Relaxed point defects in PrGaO3 (Pnma)

Each is one defect in a periodic cell, named by the atoms that it adds and removes. Nearby atoms may have rearranged, and its site needn't be the most stable one. Unless it was free, the lattice is the bulk crystal's, which may come from another functional.

Ga in place of one O atom (Ga17O47Pr16, charge +4, atomic moments summing to 0.7 μB), loosely relaxed in r2SCAN:
80
Lattice="0 0 10.9549 -5.5052 -7.7566 5.4774 5.5052 -7.7566 5.4774" pbc="T T T"
Pr -0.207 -2.014 2.717
O 1.188 -3.605 3.863
O -1.576 -3.653 4.354
O -0.081 -5.819 5.2
Pr 3.089 -5.818 5.414
Ga 0.047 -3.889 5.398
Pr -2.639 -5.818 5.453
Ga -0.006 -0.047 5.485
O 0.014 -2.044 5.935
O 1.665 -7.482 6.573
O 1.663 -4.155 6.576
O -3.957 -7.396 6.781
O 4.339 -7.523 6.984
O -1.327 -7.173 7.366
O -1.328 -4.465 7.364
O -2.665 -9.816 7.677
O 2.852 -9.713 7.883
Pr 0.721 -5.819 7.93
Ga -2.902 -8.079 8.219
Ga 2.852 -7.809 8.2
Ga 2.732 -11.619 8.268
Pr -0.179 -9.739 8.295
Pr -0.178 -1.899 8.294
O 2.972 -5.819 8.546
Ga -1.818 -5.818 8.668
O 1.194 -7.958 9.33
O 1.197 -3.68 9.334
O -4.338 -8.179 9.44
O 1.231 -11.316 9.483
O -1.54 -11.369 9.711
O 3.994 -8.055 9.743
O -1.669 -8.165 9.762
O -1.665 -3.469 9.759
O -0.525 -5.818 10.12
O -0.001 -13.576 10.599
Pr 2.55 -9.612 10.814
Ga -0.078 -7.723 10.877
Ga -0.078 -3.912 10.877
Ga 0.024 -11.603 10.965
Pr -2.952 -9.764 10.973
Pr 3.032 -5.818 10.994
Ga 0.023 -0.035 10.964
O 0.087 -9.655 11.304
O 0.087 -1.981 11.304
Pr -2.785 -5.818 11.367
O 1.468 -7.332 12.05
O 1.466 -4.304 12.053
O -4.04 -7.589 12.244
O 1.548 -11.998 12.261
O 4.278 -7.409 12.442
O -1.167 -11.87 12.46
O -1.227 -7.409 12.483
O -1.228 -4.228 12.481
O 2.841 -9.577 13.152
O -2.654 -9.68 13.361
Pr 0.063 -13.574 13.644
Ga 2.739 -7.713 13.633
Ga 2.739 -3.924 13.633
Ga -2.654 -11.585 13.678
Ga 2.605 -11.314 13.696
Pr -0.207 -9.625 13.671
Ga -2.773 -7.774 13.745
Pr 0.207 -5.818 13.658
O -2.915 -5.818 13.986
O 2.695 -5.819 14.052
O 1.187 -8.033 14.816
O 1.169 -11.213 14.919
O -4.275 -8.078 14.958
O -1.509 -11.337 15.218
O 3.964 -8.026 15.191
O -1.577 -7.983 15.312
O 0.108 -13.575 16.034
Pr -2.954 -9.781 16.293
Ga -0.006 -11.589 16.44
Pr 2.553 -9.632 16.45
Ga 0.047 -7.747 16.352
O 0.014 -9.593 16.891
O 1.463 -11.806 17.724
O -1.229 -11.984 17.917
Pr 0.084 -13.574 19.175

Ga in place of one O atom (Ga17O47Pr16, charge -2, atomic moments summing to 0.7 μB), loosely relaxed in r2SCAN:
80
Lattice="0 0 10.9549 -5.5052 -7.7566 5.4774 5.5052 -7.7566 5.4774" pbc="T T T"
Pr -0.279 -2.001 2.768
O 1.178 -3.583 3.911
O -1.597 -3.584 4.28
O -0.021 -5.819 5.013
Pr 2.959 -5.818 5.525
Ga 0.02 -3.883 5.457
Pr -2.471 -5.819 5.611
O 0.034 -1.94 5.904
O -3.955 -7.552 6.486
O 1.631 -7.463 6.635
O 1.628 -4.175 6.638
O -1.072 -7.483 6.961
O 4.33 -7.49 7.017
O -1.075 -4.155 6.958
O -2.665 -9.735 7.765
O 2.797 -9.7 7.828
Ga 2.706 -11.642 8.244
Ga -2.933 -7.928 8.221
Ga 2.767 -7.751 8.209
Pr 0.266 -5.819 8.201
Pr -0.233 -9.64 8.253
Pr -0.231 -1.997 8.25
Ga -2.533 -5.819 8.625
O 2.773 -5.819 8.605
O 1.123 -11.297 9.328
O -4.419 -8.298 9.434
O 1.2 -8.041 9.397
O 1.202 -3.596 9.4
O -1.59 -11.325 9.761
O 3.918 -8.072 9.763
O -1.513 -8.29 9.864
O -1.511 -3.343 9.859
O -0.144 -13.576 10.528
O 0.045 -5.819 10.66
Ga -0.015 -11.612 10.913
Pr -3.002 -9.733 10.938
Pr 2.535 -9.714 10.885
Ga 5.493 -7.765 10.949
Ga -0.015 -0.026 10.912
Ga 0.001 -7.786 10.958
Pr 2.931 -5.818 10.979
Ga -0.001 -3.851 10.957
Pr -2.422 -5.821 11.237
O 0.14 -9.681 11.403
O 0.139 -1.956 11.403
O 1.547 -11.843 11.969
O -3.939 -7.458 12.127
O 1.585 -7.448 12.155
O 1.582 -4.189 12.158
O -1.179 -11.904 12.491
O 4.312 -7.424 12.496
O -1.158 -7.463 12.582
O -1.161 -4.174 12.578
O 2.841 -9.658 13.242
O -2.709 -9.694 13.304
Pr 0.145 -13.573 13.639
Pr 0.269 -5.818 13.636
Ga -2.739 -11.643 13.687
Ga 2.575 -11.465 13.701
Pr -0.279 -9.639 13.723
Ga -2.799 -7.753 13.723
Ga 2.764 -7.752 13.686
O -2.915 -5.819 14.126
O 2.695 -5.819 14.11
O -4.385 -8.097 14.803
O 1.09 -11.095 14.916
O 1.176 -8.055 14.863
O -1.583 -11.322 15.236
O -1.6 -8.056 15.238
O 3.912 -8.068 15.243
O -0.136 -13.575 15.995
Ga -0.012 -11.629 16.428
Pr -2.971 -9.683 16.363
Pr 2.503 -9.662 16.417
Ga 0.02 -7.755 16.412
O 0.035 -9.698 16.862
O 1.564 -11.939 17.608
O -1.195 -11.97 17.97
Pr 0.182 -13.575 19.129
Ga -2.741 -11.643 19.163

Ga in place of one Pr atom (Ga17O48Pr15, charge -2), loosely relaxed in r2SCAN:
80
Lattice="0 0 10.9549 -5.5052 -7.7566 5.4774 5.5052 -7.7566 5.4774" pbc="T T T"
Pr -0.207 -1.891 2.791
O 1.175 -3.569 3.913
O -1.556 -3.516 4.268
O -0.14 -5.818 5.039
Ga -5.485 -7.738 5.499
Ga -0.01 -3.874 5.465
Pr -2.589 -5.817 5.574
Pr 3.003 -5.813 5.552
O 0.097 -1.931 5.893
O -3.846 -7.579 6.565
O 1.545 -7.421 6.651
O 1.542 -4.214 6.656
O -1.177 -7.48 7.015
O 4.252 -7.49 6.964
O -1.179 -4.153 7.01
O -2.675 -9.709 7.808
O 2.826 -9.688 7.813
Ga 2.751 -11.632 8.227
Ga -2.811 -7.724 8.213
Ga 2.742 -7.737 8.214
Pr 0.127 -5.815 8.156
Ga 2.743 -3.897 8.213
Pr -0.232 -9.69 8.255
Pr -0.233 -1.948 8.255
O -2.585 -5.818 8.595
O 2.588 -5.818 8.644
O 1.172 -11.303 9.391
O 1.183 -8.085 9.404
O 1.185 -3.55 9.407
O -4.242 -8.157 9.47
O -1.558 -11.33 9.751
O -1.557 -8.09 9.762
O 3.944 -8.063 9.765
O -1.553 -3.544 9.758
O -0.033 -13.575 10.513
O -0.106 -5.818 10.541
Pr -2.929 -9.727 10.918
Pr 2.526 -9.692 10.916
Ga -5.478 -7.744 10.929
Ga 0.018 -11.655 10.978
Ga -0.007 -7.752 10.953
Pr -2.581 -5.812 10.952
Pr 3.01 -5.816 10.977
Ga -0.008 -3.884 10.954
O 0.058 -9.68 11.38
O 0.059 -1.954 11.377
O 1.655 -11.812 12.047
O 1.573 -7.417 12.13
O 1.572 -4.218 12.131
O -3.918 -7.437 12.156
O -1.253 -11.905 12.441
O 4.319 -7.463 12.506
O -1.192 -7.427 12.506
O -1.194 -4.207 12.505
O -2.676 -9.703 13.286
O 2.827 -9.68 13.285
Pr 0.211 -5.814 13.637
Ga -0.035 -13.573 13.652
Ga 2.694 -11.667 13.692
Ga -2.752 -7.761 13.704
Ga 2.75 -7.753 13.69
Ga 2.75 -3.88 13.691
Pr -0.208 -9.748 13.751
O 2.673 -5.817 14.121
O -2.835 -5.818 14.153
O -4.335 -8.09 14.863
O 1.175 -8.064 14.866
O 1.265 -11.235 14.951
O -1.561 -11.327 15.242
O -1.556 -8.12 15.225
O 3.945 -8.06 15.231
O -0.058 -13.574 16.162
Ga 0.027 -11.646 16.407
Pr -2.978 -9.701 16.394
Pr 2.579 -9.671 16.4
Ga -0.012 -7.76 16.421
O 0.1 -9.702 16.85
O 1.583 -11.956 17.639
O -1.189 -11.928 17.983
Pr 0.215 -13.573 19.081

Ga in place of one Pr atom (Ga17O48Pr15, charge -1, atomic moments summing to 0.8 μB), loosely relaxed in r2SCAN:
80
Lattice="0 0 10.9549 -5.5052 -7.7566 5.4774 5.5052 -7.7566 5.4774" pbc="T T T"
Pr -0.208 -1.927 2.806
O 1.187 -3.573 3.929
O -1.553 -3.546 4.263
O -0.091 -5.818 5.072
Ga -5.463 -7.719 5.521
Pr 2.977 -5.816 5.524
Ga 0.006 -3.866 5.478
Pr -2.553 -5.815 5.567
O 0.091 -1.924 5.896
O -3.818 -7.568 6.558
O 1.601 -7.44 6.658
O 1.598 -4.195 6.661
O -1.149 -7.483 7.024
O -1.151 -4.151 7.021
O 4.382 -7.334 7.129
O -2.647 -9.723 7.827
O 2.843 -9.692 7.768
Ga 2.736 -7.76 8.237
Ga -2.808 -7.713 8.212
Pr 0.144 -5.815 8.163
Ga 2.738 -3.875 8.237
Pr -0.227 -9.691 8.256
Pr -0.227 -1.947 8.255
O -2.6 -5.818 8.588
O 2.619 -5.817 8.664
O 1.168 -11.313 9.369
O -4.263 -8.153 9.437
O 1.181 -8.103 9.416
O 1.183 -3.531 9.418
O -1.563 -11.368 9.806
O -1.553 -8.076 9.761
O 3.922 -8.114 9.768
O -1.55 -3.558 9.757
O -0.043 -13.574 10.53
O -0.051 -5.818 10.546
Pr -2.955 -9.691 10.882
Pr 2.533 -9.719 10.929
Pr -2.534 -5.816 10.937
Ga 0.042 -11.671 10.999
Ga -0.01 -7.77 10.959
Pr 2.914 -5.815 11.012
Ga -0.01 -3.864 10.959
O 0.037 -9.715 11.389
O 0.036 -1.918 11.389
O 1.684 -11.824 12.039
O -3.961 -7.381 12.116
O 1.55 -7.45 12.153
O 1.547 -4.185 12.156
O -1.206 -7.422 12.493
O 4.317 -7.397 12.472
O -1.209 -4.212 12.489
O -1.125 -12.059 12.605
O -2.66 -9.699 13.244
O 2.858 -9.667 13.304
Ga -0.241 -13.573 13.686
Ga 2.697 -11.678 13.689
Ga -2.764 -7.754 13.681
Ga 2.757 -7.745 13.695
Pr 0.185 -5.815 13.657
Ga 2.757 -3.889 13.695
Pr -0.206 -9.712 13.761
O -2.826 -5.818 14.139
O 2.658 -5.818 14.11
O -4.339 -8.079 14.843
O 1.245 -11.24 14.918
O 1.186 -8.061 14.881
O -1.58 -11.275 15.243
O -1.555 -8.09 15.221
O 3.941 -8.022 15.285
O -0.169 -13.574 15.784
Ga 0 -15.488 16.371
Ga 0 -11.659 16.372
Pr -2.973 -9.678 16.406
Pr 2.551 -9.701 16.358
Ga 0.006 -7.768 16.433
O 0.092 -9.709 16.852
O 1.542 -12.011 17.597
O -1.189 -11.994 17.948
Pr 0.221 -13.573 19.136
Ga 2.74 -11.638 19.159
